Relaxed structures from a DFT study of interstitial H in amorphous In-Ga-Zn oxide (In:Ga:Zn = 2:2:1)

They can include metastable forms and reference structures, such as a clean host or a free molecule. Learned potentials proposed many of the starting structures, and made any amorphous part.

A periodic cell (Ga28HIn28O98Zn14, charge +1), relaxed in r2SCAN:
169
Lattice="13.0712 0 0 0 13.0712 0 0 0 13.0712" pbc="T T T"
O 12.673 6.259 0.021
O 1.307 3.912 0.098
O 7.379 12.636 0.176
Ga 1.459 5.789 0.348
Ga 11.132 10.409 0.386
O 1.472 11.987 0.397
O 7.792 7.237 0.482
O 8.803 4.207 0.597
In 10.834 5.133 0.568
Ga 7.389 5.439 0.566
O 3.371 5.475 0.668
O 7.179 10.082 0.775
In 11.023 0.92 0.948
O 11.63 3.271 1.073
In 6.106 8.38 1.112
O 12.485 9.346 1.053
Ga 1.085 10.341 1.138
O 10.246 11.884 1.056
O 4.403 9.88 1.234
O 4.32 0.028 1.334
O 6.545 1.934 1.291
O 3.993 3.054 1.347
In 5.741 11.562 1.253
Ga 4.883 1.64 2.027
Zn 4.58 4.82 2.05
In 12.607 7.596 2.103
O 6.536 5.086 2.153
O 1.126 6.29 2.184
O 10.838 6.509 2.197
O 9.418 1.288 2.295
In 8.154 2.882 2.304
In 8.719 12.364 2.43
O 2.034 9.578 2.574
O 12.205 1.086 2.701
In 12.779 3.1 2.714
O 0.083 11.287 2.682
O 5.241 8.068 2.953
Ga 3.867 9.434 3.028
O 6.796 12.062 3.041
O 1.577 3.598 3.311
Ga 0.264 12.902 3.443
Ga 1.985 5.41 3.553
O 9.375 4.442 3.705
O 3.783 5.474 3.666
O 1.937 0.474 3.832
O 4.455 1.553 3.811
Ga 10.002 6.224 3.781
Ga 0.841 10.097 3.91
O 12.763 8.666 4.037
O 4.527 11.034 4.02
O 7.059 3.025 4.076
O 9.892 12.163 4.127
Zn 3.71 12.788 4.11
Zn 2.668 2.289 4.181
In 7.227 5.092 4.188
O 8.361 6.928 4.225
Zn 10.889 0.712 4.409
O 12.02 3.623 4.582
In 4.577 7.076 4.736
O 3.341 8.714 4.732
Ga 6.284 11.466 4.808
Zn 6.002 1.798 5.095
Ga 10.262 3.564 5.135
O 12.584 0.084 5.151
O 1.337 5.627 5.236
O 11.062 6.794 5.162
O 7.678 10.317 5.263
O 1.402 11.003 5.342
O 9.761 1.862 5.454
Ga 11.757 8.485 5.539
O 5.867 5.619 5.585
Zn 0.505 3.797 5.726
O 6.261 0.003 5.769
In 8.474 8.311 5.783
O 10.25 9.459 5.875
In 9.352 11.38 5.913
In 3.338 10.428 5.968
In 1.335 0.062 6.113
O 1.927 2.382 6.089
O 3.386 12.679 6.174
O 6.501 8.076 6.421
O 9.968 4.592 6.622
O 4.972 2.498 6.68
O 5.329 10.769 6.759
O 3.993 6.962 6.976
In 2.047 5.935 7.098
In 11.368 6.087 7.143
Ga 5.809 6.559 7.238
O 12.461 7.94 7.218
Ga 3.261 2.694 7.384
O 0.024 4.825 7.357
In 9.523 1.582 7.516
In 4.992 12.879 7.543
Ga 6.309 9.51 7.595
O 9.29 12.568 7.577
Zn 6.094 3.617 7.693
O 9.141 7.177 7.708
O 2.511 9.812 7.742
O 11.571 2.015 7.914
O 7.984 2.989 7.895
O 2.861 4.309 8.172
O 8.035 9.881 8.161
O 0.987 13.02 8.176
In 8.736 5.037 8.289
O 6.629 5.406 8.335
In 3.48 8.325 8.712
Ga 12.542 0.738 8.829
O 3.49 1.542 8.813
In 12.317 3.717 8.94
O 5.54 8.423 8.934
Ga 12.471 8.79 8.869
O 2.036 6.861 8.951
Ga 9.045 8.534 9.017
Zn 8.101 11.717 8.979
O 10.903 5.373 9.125
O 6.557 13.005 9.079
O 4.061 11.882 9.23
O 0.061 10.409 9.287
In 2.018 11.157 9.274
O 10.702 9.194 9.371
Zn 7.266 1.714 9.457
O 5.814 3.11 9.641
O 9.262 1.659 9.768
Zn 1.965 1.109 9.853
O 0.26 2.084 9.966
O 11.65 12.839 10.047
In 2.329 5.129 10.099
Zn 11.365 10.857 10.228
Zn 4.315 2.196 10.509
O 0.354 4.671 10.488
O 8.355 4.721 10.47
O 12.923 7.863 10.458
O 2.819 9.28 10.529
Ga 5.349 12.035 10.544
O 8.145 8.137 10.629
O 9.29 11.703 10.603
Ga 10.045 0.296 10.74
Zn 6.26 8.789 10.717
O 6.673 10.724 10.725
Ga 6.504 4.151 10.946
H 8.761 5.493 10.935
O 1.678 12.551 10.89
In 11.905 6.106 10.997
O 3.825 4.264 11.27
Ga 1.446 8.253 11.31
O 5.27 0.651 11.527
In 9.351 3.053 11.609
O 11.186 3.961 11.599
O 7.32 2.566 11.688
O 2.18 6.599 11.777
O 2.804 1.855 11.889
In 12.994 2.917 11.998
O 10.05 6.387 12.03
O 12.092 11.117 12.056
O 4.34 11.305 12.085
Ga 0.256 12.455 12.092
O 5.006 8.173 12.213
In 8.188 10.963 12.231
O 9.834 1.168 12.334
O 6.155 5.336 12.251
Zn 4.299 6.269 12.262
Ga 9.015 7.863 12.264
Ga 3.686 9.602 12.428
In 3.167 12.979 12.627
O 12.702 0.988 12.72
Ga 6.672 1.151 12.681
O 9.728 9.496 12.662
Ga 3.103 3.496 12.883
O 1.903 9.18 12.898

A periodic cell (Ga28HIn28O98Zn14, charge +1), relaxed in HSE06:
169
Lattice="13.0712 0 0 0 13.0712 0 0 0 13.0712" pbc="T T T"
O 12.654 6.243 0.01
O 1.292 3.901 0.065
O 7.381 12.627 0.166
Ga 1.435 5.774 0.335
Ga 11.129 10.411 0.39
O 1.476 11.986 0.398
O 7.773 7.242 0.468
O 8.79 4.22 0.633
In 10.825 5.132 0.573
Ga 7.377 5.447 0.573
O 3.339 5.465 0.652
O 7.168 10.078 0.761
In 11.031 0.916 0.962
O 11.615 3.281 1.102
In 6.095 8.392 1.092
O 12.484 9.35 1.063
Ga 1.089 10.341 1.139
O 10.281 11.884 1.103
O 4.412 9.923 1.222
O 4.356 0.03 1.3
O 6.541 1.93 1.288
O 3.987 3.054 1.325
In 5.776 11.572 1.276
Ga 4.872 1.647 2.008
Zn 4.551 4.826 2.035
O 6.499 5.133 2.148
In 12.596 7.603 2.106
O 1.094 6.286 2.173
O 10.847 6.506 2.202
O 9.414 1.28 2.283
In 8.153 2.859 2.293
In 8.768 12.356 2.469
O 2.043 9.579 2.569
O 12.206 1.079 2.716
In 12.742 3.091 2.741
O 0.107 11.288 2.691
O 5.219 8.079 2.915
Ga 3.877 9.465 3.013
O 6.848 12.036 3.042
O 1.541 3.592 3.306
Ga 1.943 5.402 3.544
Ga 0.273 12.899 3.454
O 3.734 5.487 3.637
O 9.38 4.455 3.726
O 1.943 0.462 3.845
O 4.446 1.565 3.789
Ga 10.018 6.227 3.791
Ga 0.856 10.091 3.909
O 12.764 8.672 4.039
O 4.551 11.049 4.011
O 7.07 3.043 4.054
In 7.239 5.11 4.141
Zn 3.725 12.802 4.144
Zn 2.644 2.285 4.176
O 8.384 6.938 4.229
O 9.906 12.175 4.172
Zn 10.913 0.712 4.468
O 12.008 3.605 4.603
In 4.538 7.076 4.676
O 3.361 8.738 4.719
Ga 6.3 11.466 4.803
Zn 5.979 1.827 5.084
O 12.61 0.073 5.164
Ga 10.251 3.576 5.155
O 1.343 5.618 5.243
O 11.084 6.785 5.168
O 7.689 10.325 5.278
O 1.422 10.993 5.338
O 9.773 1.873 5.484
O 5.864 5.673 5.492
Ga 11.761 8.477 5.541
O 6.225 0.009 5.747
Zn 0.501 3.796 5.737
In 8.48 8.31 5.783
O 10.249 9.447 5.865
In 9.365 11.361 5.93
In 3.347 10.422 5.969
In 1.346 0.044 6.127
O 1.929 2.377 6.091
O 3.388 12.666 6.188
O 6.537 8.078 6.449
O 9.966 4.613 6.633
O 4.964 2.557 6.66
O 5.337 10.751 6.757
O 3.998 6.956 6.949
In 2.069 5.92 7.09
In 11.371 6.09 7.155
Ga 5.81 6.54 7.164
O 12.445 7.943 7.225
Ga 3.262 2.698 7.381
O 0.016 4.828 7.36
In 9.527 1.576 7.533
In 5.007 12.826 7.532
Ga 6.313 9.5 7.611
O 9.295 12.57 7.566
Zn 6.115 3.598 7.716
O 9.158 7.183 7.723
O 2.54 9.822 7.747
O 11.557 2.022 7.945
O 8.008 2.982 7.915
O 2.838 4.304 8.172
O 8.032 9.884 8.18
O 0.976 13.028 8.176
In 8.741 5.045 8.289
O 6.65 5.407 8.261
In 3.477 8.317 8.7
Ga 12.542 0.745 8.839
O 3.482 1.566 8.818
In 12.322 3.723 8.933
O 2.055 6.848 8.93
O 5.515 8.45 8.946
Ga 12.467 8.784 8.876
Ga 9.052 8.542 9.024
Zn 8.114 11.722 8.979
O 10.909 5.365 9.13
O 6.556 12.995 9.052
O 4.055 11.898 9.222
O 0.082 10.391 9.289
In 2.03 11.14 9.291
O 10.707 9.206 9.373
Zn 7.263 1.698 9.461
O 5.84 3.118 9.666
O 9.252 1.638 9.789
Zn 1.962 1.098 9.851
O 0.253 2.089 9.974
O 11.633 12.836 10.03
In 2.303 5.129 10.093
Zn 11.394 10.86 10.226
Zn 4.319 2.201 10.503
O 0.336 4.671 10.479
O 8.368 4.722 10.472
O 12.923 7.845 10.451
O 2.808 9.265 10.516
Ga 5.34 12.036 10.539
O 8.152 8.155 10.636
O 9.274 11.704 10.62
Zn 6.255 8.789 10.716
O 6.654 10.727 10.738
Ga 10.045 0.28 10.755
H 8.786 5.478 10.945
O 1.662 12.542 10.886
Ga 6.543 4.137 10.973
In 11.898 6.099 11.002
O 3.788 4.263 11.258
Ga 1.443 8.251 11.306
O 5.303 0.652 11.503
In 9.364 3.029 11.598
O 11.175 3.956 11.624
O 7.345 2.567 11.72
O 2.159 6.596 11.769
O 2.827 1.831 11.893
In 12.973 2.91 11.994
O 10.046 6.388 12.035
O 4.298 11.311 12.043
O 12.085 11.134 12.067
Ga 0.26 12.459 12.105
O 4.989 8.173 12.224
In 8.166 10.954 12.223
O 9.869 1.168 12.339
O 6.148 5.324 12.255
Zn 4.279 6.255 12.253
Ga 9.013 7.866 12.27
Ga 3.681 9.611 12.425
In 3.166 12.968 12.63
O 12.702 0.991 12.73
Ga 6.673 1.14 12.684
O 9.716 9.503 12.683
Ga 3.085 3.488 12.867
O 1.9 9.194 12.884

A periodic cell (Ga28HIn28O98Zn14, charge -1), relaxed in r2SCAN:
169
Lattice="13.0712 0 0 0 13.0712 0 0 0 13.0712" pbc="T T T"
O 1.324 3.99 0.051
O 12.79 6.34 0.073
O 7.393 12.688 0.203
Ga 1.551 5.84 0.368
Ga 11.121 10.477 0.439
O 1.454 12.042 0.445
O 8.806 4.267 0.481
Ga 7.37 5.46 0.496
O 7.769 7.26 0.454
In 10.81 5.19 0.588
O 3.451 5.491 0.669
O 7.161 10.111 0.773
In 10.984 1.046 0.961
O 11.658 3.346 1.089
In 6.108 8.4 1.11
O 12.485 9.399 1.082
Ga 1.076 10.388 1.149
O 10.255 11.983 1.085
O 6.477 1.979 1.269
O 4.408 9.931 1.251
In 5.757 11.601 1.268
O 4.298 0.026 1.389
O 3.901 3.057 1.405
Ga 4.841 1.66 2.046
Zn 4.662 4.804 2.052
O 6.624 5.003 2.137
In 12.674 7.612 2.055
O 9.332 1.405 2.237
In 8.065 3.027 2.233
O 1.239 6.366 2.201
O 10.972 6.476 2.286
In 8.713 12.484 2.454
O 2.007 9.634 2.595
O 0.038 11.325 2.713
O 12.108 1.145 2.787
In 12.523 3.195 2.9
O 5.17 8.045 2.902
Ga 3.844 9.465 3.019
O 6.807 12.058 3.061
O 1.391 3.589 3.401
Ga 0.218 12.952 3.45
O 9.45 4.415 3.463
Ga 1.946 5.365 3.558
O 3.743 5.365 3.644
O 4.409 1.584 3.834
Ga 10.043 6.198 3.82
O 1.91 0.471 3.852
Ga 0.79 10.119 3.93
O 4.523 11.041 4.028
O 7.063 3.023 4.088
O 8.406 6.993 4.113
O 12.755 8.646 4.053
Zn 3.707 12.806 4.13
Zn 2.59 2.302 4.19
O 9.837 12.234 4.179
In 7.377 5.069 4.398
Zn 10.881 0.736 4.543
In 4.476 7.03 4.643
O 3.326 8.721 4.71
O 11.832 3.75 4.771
Ga 6.293 11.441 4.823
Zn 6.008 1.802 5.093
Ga 9.985 3.647 5.144
O 12.573 0.057 5.178
O 1.333 5.667 5.241
O 11.015 6.723 5.32
O 7.675 10.278 5.291
O 1.393 10.988 5.367
O 9.743 1.907 5.515
O 5.773 5.654 5.494
Ga 11.786 8.417 5.578
O 6.257 13.065 5.749
Zn 0.425 3.89 5.785
In 8.535 8.229 5.787
O 10.276 9.429 5.853
In 9.35 11.337 5.938
O 8.868 4.839 6.011
In 3.341 10.42 5.975
In 1.323 0.049 6.131
O 1.835 2.401 6.111
O 3.379 12.665 6.178
O 6.587 8.026 6.487
O 4.861 2.328 6.708
O 5.346 10.75 6.752
O 3.947 7.038 6.946
In 1.991 6.018 7.121
Ga 5.731 6.526 7.154
O 12.5 7.97 7.265
Ga 3.161 2.692 7.416
O 0.03 4.946 7.422
In 11.251 6.168 7.391
In 5.008 12.916 7.52
In 9.594 1.581 7.568
Ga 6.361 9.503 7.586
O 9.328 12.545 7.587
Zn 5.957 3.492 7.711
O 11.712 1.824 7.82
O 7.827 2.764 7.806
O 9.209 7.167 7.764
O 2.525 9.837 7.763
O 2.858 4.364 8.131
O 10.526 4.345 8.155
In 8.508 4.853 8.158
O 8.073 9.895 8.187
O 1.055 12.979 8.198
O 6.432 5.323 8.268
In 3.514 8.366 8.735
Ga 12.606 0.647 8.869
O 3.381 1.624 8.898
In 12.344 3.625 8.863
Ga 12.505 8.834 8.919
O 2.062 6.914 8.991
O 5.556 8.492 8.961
Ga 9.09 8.545 9.049
Zn 8.138 11.738 9.002
O 6.56 12.998 9.091
O 4.068 11.945 9.222
O 0.063 10.491 9.259
In 2.031 11.221 9.27
H 11.348 6.492 9.364
O 10.728 9.267 9.39
Zn 7.277 1.712 9.475
O 5.77 3.087 9.647
O 9.325 1.676 9.722
Zn 1.949 1.197 10.036
O 0.212 2.081 10.023
In 2.31 5.139 10.086
O 11.71 12.857 10.167
O 8.312 4.674 10.285
Zn 11.39 10.885 10.284
O 0.323 4.698 10.418
Ga 5.364 12.086 10.534
Zn 4.311 2.242 10.555
O 13.015 8.052 10.564
O 2.895 9.349 10.558
O 8.18 8.244 10.665
Zn 6.286 8.838 10.731
O 6.685 10.775 10.746
O 9.3 11.794 10.65
Ga 10.083 0.378 10.781
Ga 6.613 4.197 10.822
O 1.669 12.567 10.939
In 12.024 6.256 11.082
O 3.766 4.243 11.26
In 9.343 3.247 11.45
Ga 1.546 8.32 11.352
O 5.253 0.674 11.554
O 7.346 2.536 11.624
O 11.206 4.131 11.608
O 2.255 6.639 11.774
O 2.787 1.849 11.947
In 12.94 3.001 12.039
O 12.111 11.145 12.115
O 4.371 11.347 12.1
Ga 0.232 12.523 12.13
O 6.13 5.303 12.193
Zn 4.344 6.26 12.224
O 10.258 6.611 12.213
O 5.032 8.206 12.225
In 8.189 11.009 12.248
O 9.919 1.383 12.289
Ga 9.035 7.91 12.282
Ga 3.736 9.646 12.446
Ga 6.682 1.198 12.668
O 9.711 9.571 12.726
In 3.169 12.981 12.666
O 12.721 1.06 12.792
Ga 3.097 3.513 12.896
O 1.958 9.231 12.943

A periodic cell (Ga28HIn28O98Zn14, charge -1), relaxed in HSE06:
169
Lattice="13.0712 0 0 0 13.0712 0 0 0 13.0712" pbc="T T T"
O 1.31 3.981 0.024
O 12.781 6.337 0.074
O 7.396 12.68 0.194
Ga 1.535 5.828 0.363
O 7.753 7.262 0.449
Ga 11.118 10.488 0.441
O 1.462 12.039 0.449
O 8.802 4.277 0.498
Ga 7.364 5.462 0.506
In 10.801 5.189 0.594
O 3.427 5.475 0.661
O 7.152 10.109 0.755
In 10.987 1.053 0.965
O 11.657 3.357 1.108
In 6.102 8.413 1.091
O 12.483 9.406 1.088
O 10.285 11.996 1.119
O 4.417 9.961 1.241
Ga 1.084 10.383 1.153
O 6.479 1.964 1.278
In 5.782 11.605 1.279
O 4.325 0.023 1.361
O 3.909 3.052 1.381
Ga 4.834 1.657 2.032
Zn 4.65 4.798 2.045
In 12.661 7.611 2.04
O 6.618 4.993 2.137
O 9.325 1.413 2.215
In 8.054 3.027 2.235
O 1.213 6.359 2.197
O 10.969 6.478 2.287
In 8.743 12.496 2.464
O 2.021 9.634 2.593
O 0.064 11.322 2.718
O 12.118 1.142 2.789
In 12.535 3.182 2.899
O 5.167 8.058 2.871
Ga 3.859 9.485 3.008
O 6.849 12.039 3.05
O 1.392 3.592 3.388
O 9.446 4.423 3.474
Ga 0.226 12.947 3.453
Ga 1.933 5.37 3.554
O 3.726 5.394 3.622
O 4.402 1.587 3.817
Ga 10.052 6.199 3.825
O 1.912 0.461 3.866
Ga 0.803 10.108 3.926
O 12.756 8.648 4.049
O 4.545 11.049 4.022
O 7.079 3.026 4.096
O 8.422 6.988 4.136
Zn 2.574 2.295 4.201
O 9.84 12.245 4.192
Zn 3.717 12.812 4.161
In 7.4 5.062 4.407
Zn 10.901 0.731 4.568
In 4.479 7.041 4.604
O 3.359 8.735 4.701
O 11.835 3.738 4.755
Ga 6.309 11.441 4.802
Zn 5.979 1.82 5.095
Ga 9.993 3.643 5.139
O 12.591 0.039 5.18
O 1.352 5.655 5.249
O 11.03 6.715 5.322
O 7.678 10.285 5.301
O 5.787 5.695 5.444
O 1.412 10.972 5.361
O 9.768 1.91 5.533
Ga 11.786 8.412 5.571
O 6.223 13.059 5.728
Zn 0.417 3.897 5.786
In 8.54 8.225 5.797
O 10.273 9.424 5.829
In 9.36 11.322 5.925
O 8.882 4.824 6.021
In 3.349 10.407 5.975
In 1.328 0.022 6.136
O 1.829 2.395 6.116
O 3.377 12.648 6.191
O 6.609 8.025 6.506
O 4.843 2.37 6.701
O 5.344 10.728 6.764
O 3.952 7.029 6.934
In 2.014 5.998 7.12
Ga 5.733 6.521 7.121
O 12.48 7.983 7.267
Ga 3.148 2.687 7.423
O 0.022 4.953 7.42
In 11.248 6.188 7.399
In 5.027 12.842 7.508
In 9.586 1.561 7.571
Ga 6.363 9.489 7.602
O 9.326 12.537 7.558
Zn 5.96 3.484 7.728
O 11.689 1.848 7.842
O 7.836 2.752 7.804
O 9.227 7.19 7.759
O 2.55 9.851 7.77
O 2.834 4.356 8.142
O 10.532 4.401 8.205
In 8.511 4.828 8.159
O 6.453 5.322 8.219
O 8.064 9.891 8.207
O 1.029 12.974 8.189
In 3.506 8.363 8.729
Ga 12.6 0.667 8.868
O 3.342 1.651 8.919
In 12.342 3.642 8.857
Ga 12.499 8.824 8.929
O 2.079 6.901 8.976
O 5.537 8.488 8.964
Zn 8.151 11.739 8.99
Ga 9.1 8.55 9.055
O 6.556 12.981 9.068
O 4.058 11.961 9.219
O 0.085 10.469 9.264
In 2.03 11.231 9.267
H 11.343 6.538 9.381
O 10.733 9.282 9.395
Zn 7.27 1.699 9.47
O 9.304 1.662 9.724
O 5.788 3.087 9.665
O 0.188 2.096 10.031
Zn 1.93 1.215 10.075
In 2.282 5.141 10.088
O 11.68 12.858 10.127
O 8.311 4.652 10.283
Zn 11.426 10.895 10.275
O 0.298 4.71 10.412
Zn 4.312 2.239 10.546
Ga 5.355 12.083 10.53
O 13.024 8.041 10.565
O 2.895 9.333 10.553
O 8.192 8.249 10.674
Zn 6.286 8.826 10.725
O 9.272 11.808 10.66
Ga 10.075 0.374 10.781
O 6.66 10.766 10.758
Ga 6.629 4.178 10.851
O 1.649 12.566 10.938
In 12.011 6.264 11.091
O 3.736 4.242 11.251
In 9.346 3.24 11.448
Ga 1.551 8.318 11.353
O 5.277 0.67 11.537
O 11.191 4.139 11.634
O 7.359 2.537 11.656
O 2.243 6.634 11.775
O 2.805 1.829 11.956
In 12.907 3.004 12.044
O 12.101 11.172 12.122
O 4.338 11.352 12.069
O 6.129 5.295 12.2
Zn 4.329 6.246 12.223
O 10.263 6.627 12.237
O 5.022 8.203 12.234
In 8.167 11.003 12.233
Ga 0.24 12.529 12.153
O 9.958 1.395 12.277
Ga 9.034 7.919 12.297
Ga 3.735 9.65 12.438
Ga 6.682 1.188 12.676
O 9.698 9.587 12.745
In 3.171 12.97 12.669
O 12.722 1.067 12.799
Ga 3.082 3.508 12.886
O 1.96 9.243 12.934

A periodic cell (Ga28HIn28O98Zn14, charge +1), relaxed in r2SCAN:
169
Lattice="13.0712 0 0 0 13.0712 0 0 0 13.0712" pbc="T T T"
O 12.614 6.256 0.012
O 1.262 3.926 0.14
O 7.362 12.655 0.174
Ga 1.436 5.803 0.347
Ga 11.132 10.418 0.397
O 1.48 11.987 0.414
O 7.774 7.231 0.472
O 8.815 4.24 0.62
In 10.864 5.066 0.616
Ga 7.367 5.425 0.552
O 3.348 5.488 0.672
O 7.161 10.068 0.724
In 11.016 0.947 0.955
O 10.224 11.889 1.043
In 6.08 8.377 1.106
O 12.477 9.344 1.061
Ga 1.084 10.341 1.149
O 11.597 3.215 1.162
O 4.396 9.89 1.234
In 5.743 11.566 1.236
O 4.323 0.036 1.348
O 6.532 1.978 1.272
O 3.953 3.061 1.375
Ga 4.883 1.657 2.026
Zn 4.569 4.83 2.047
In 12.581 7.611 2.132
O 6.515 5.119 2.15
O 1.089 6.295 2.174
O 10.817 6.506 2.19
O 9.4 1.28 2.294
In 8.16 2.885 2.299
In 8.73 12.359 2.456
O 2.031 9.556 2.576
O 12.19 1.046 2.727
O 0.087 11.268 2.697
In 12.786 3.05 2.766
O 5.239 8.082 2.958
Ga 3.866 9.447 3.032
O 6.803 12.033 3.031
O 1.566 3.609 3.354
Ga 1.968 5.43 3.543
Ga 0.266 12.879 3.467
O 9.371 4.443 3.744
O 3.764 5.495 3.655
O 1.934 0.488 3.833
O 4.464 1.559 3.814
Ga 9.994 6.22 3.788
Ga 0.856 10.08 3.924
O 4.526 11.043 4.018
O 7.044 3.032 4.057
O 12.762 8.661 4.057
Zn 3.708 12.796 4.094
Zn 2.686 2.299 4.191
In 7.217 5.097 4.179
O 8.355 6.932 4.225
O 9.901 12.156 4.15
Zn 10.898 0.705 4.446
O 12.013 3.618 4.612
In 4.562 7.085 4.733
O 3.339 8.729 4.739
Ga 6.288 11.459 4.806
Zn 6.014 1.798 5.095
O 12.594 0.073 5.176
Ga 10.258 3.571 5.179
O 1.325 5.675 5.223
O 11.049 6.783 5.177
O 7.681 10.304 5.253
O 1.422 11.018 5.332
O 9.75 1.862 5.457
O 5.848 5.621 5.569
Ga 11.752 8.471 5.556
Zn 0.522 3.827 5.712
O 6.29 0.002 5.758
In 8.476 8.303 5.791
O 10.248 9.449 5.889
In 9.342 11.369 5.931
In 3.352 10.447 5.973
In 1.355 0.081 6.118
O 1.934 2.395 6.097
O 3.404 12.697 6.17
O 6.514 8.067 6.443
O 4.979 2.45 6.706
O 9.973 4.559 6.702
O 5.346 10.78 6.749
O 3.996 6.978 6.978
In 2.039 5.967 7.085
In 11.334 6.096 7.181
Ga 5.808 6.539 7.226
O 12.46 7.933 7.232
O 0.033 4.852 7.34
Ga 3.265 2.706 7.397
In 9.52 1.576 7.518
In 5.016 12.91 7.532
Ga 6.311 9.515 7.597
O 9.289 12.559 7.589
Zn 6.092 3.597 7.718
O 9.173 7.158 7.743
O 2.514 9.825 7.738
O 11.595 1.984 7.875
O 7.968 2.959 7.909
O 2.878 4.343 8.144
O 8.042 9.89 8.152
O 1.005 13.004 8.177
O 6.625 5.4 8.332
In 8.738 5.008 8.401
In 3.48 8.338 8.709
Ga 12.545 0.705 8.809
O 3.471 1.594 8.855
In 12.365 3.687 8.88
O 2.025 6.88 8.949
O 5.528 8.465 8.947
Ga 12.468 8.79 8.877
Ga 9.046 8.546 9.016
Zn 8.093 11.725 8.997
O 6.557 13.031 9.091
O 10.978 5.346 9.172
O 4.062 11.912 9.215
O 0.075 10.397 9.306
In 2.024 11.172 9.27
O 10.702 9.205 9.377
Zn 7.27 1.736 9.491
O 9.31 1.656 9.742
O 5.805 3.147 9.664
Zn 1.966 1.111 9.879
O 0.238 2.054 9.957
O 11.668 12.82 10.046
In 2.351 5.144 10.077
Zn 11.374 10.852 10.242
Zn 4.306 2.27 10.544
O 0.402 4.604 10.469
O 8.42 4.731 10.503
O 12.915 7.865 10.47
O 2.821 9.288 10.532
Ga 5.339 12.074 10.539
O 8.113 8.201 10.623
O 9.3 11.718 10.614
Ga 10.073 0.305 10.743
Zn 6.225 8.845 10.724
O 6.675 10.771 10.716
Ga 6.65 4.196 10.889
O 1.683 12.547 10.902
In 12.007 6.055 10.988
O 3.77 4.266 11.296
Ga 1.442 8.272 11.31
H 9.393 5.837 11.357
O 5.228 0.679 11.545
In 9.377 3.087 11.516
O 7.354 2.524 11.644
O 11.222 4.018 11.713
O 2.13 6.6 11.778
O 2.746 1.87 11.919
O 9.99 6.417 11.928
In 13.031 2.89 11.977
O 12.099 11.117 12.071
O 4.341 11.314 12.084
Ga 0.266 12.453 12.108
O 4.988 8.166 12.214
In 8.194 11 12.232
O 9.883 1.223 12.31
O 6.135 5.284 12.251
Zn 4.311 6.229 12.256
Ga 8.922 7.93 12.26
Ga 3.679 9.612 12.428
In 3.171 12.994 12.637
O 12.714 0.987 12.738
Ga 6.663 1.173 12.672
O 9.735 9.495 12.665
Ga 3.059 3.506 12.912
O 1.896 9.191 12.899
